Zr3Sc3Rh4In6 (Amm2)

This crystal was derived from Hf3Rh2In3 (P-62m; itself a constructed crystal) by replacing 50% of the Hf by Sc in an ordered pattern, then replacing Hf by Zr.

How was it computed?
VASP relaxed the cell in r2SCAN, with PBE PAW potentials (Sc_sv, Zr_sv, Rh_pv, In_d), a 450 eV cutoff, Gaussian smearing of 0.1 eV. A copy was also relaxed with PBEsol (Quantum ESPRESSO) and the machine-learned potential MACE-MPA-0.

Computing times, on virtual CPUs of a shared Intel Xeon server
Method | k-points | One run
r2SCAN (VASP) | 5×5×5 | not given
PBEsol (Quantum ESPRESSO) | 5×5×5 | 3.6 min on 16 CPUs
MACE-MPA-0 | n/a | under 1 s on 1 CPU
One run is the wall time to compute the 16-atom cell from scratch, at fixed geometry with those k-points, plus any analysis of its bands, orbitals and charges, which differs between methods.

The density of states is a broadened average over interpolated bands, and can be 20% or more from the value at the Fermi level itself.

Where are the atoms?
The crystal is orthorhombic (Amm2). Its primitive cell in POSCAR format:
Zr3Sc3Rh4In6
1.0
0 0 6.6674
7.4356 0.0003 0
3.7181 6.4393 0
Rh In Sc Zr
4 6 3 3
Direct
0.2494 0.3334 0.3336
0.7506 0.3334 0.3336
0.2494 0.6664 0.6666
0.7506 0.6664 0.6666
0.2473 0.7665 0.2335
0.7527 0.7665 0.2335
0.2522 0.2338 0.0002
0.7478 0.2338 0.0002
0.2522 0.9998 0.7662
0.7478 0.9998 0.7662
0 0.4225 0.5775
0.5 0.5772 0.0013
0.5 0.9987 0.4228
0.5 0.4251 0.5749
0 0.5757 0.9989
0 0.0011 0.4243

What does the calculation predict?
Property | Method and value
Formation energy (eV/atom) | r2SCAN gives −0.737, PBEsol gives −0.674, MACE-MPA-0 gives −0.640
Volume per atom (Å³) | r2SCAN gives 19.95, PBEsol gives 19.37, MACE-MPA-0 gives 20.13
Bulk modulus (GPa) | MACE-MPA-0 gives 92
Density of states within 0.4 eV of E_F (states/eV per atom) | r2SCAN gives 0.55, PBEsol gives 0.59

It has no band gap in r2SCAN.

What is known of its stability?
At 0 K, MACE-MPA-0 finds no imaginary vibration in a supercell of 32 atoms.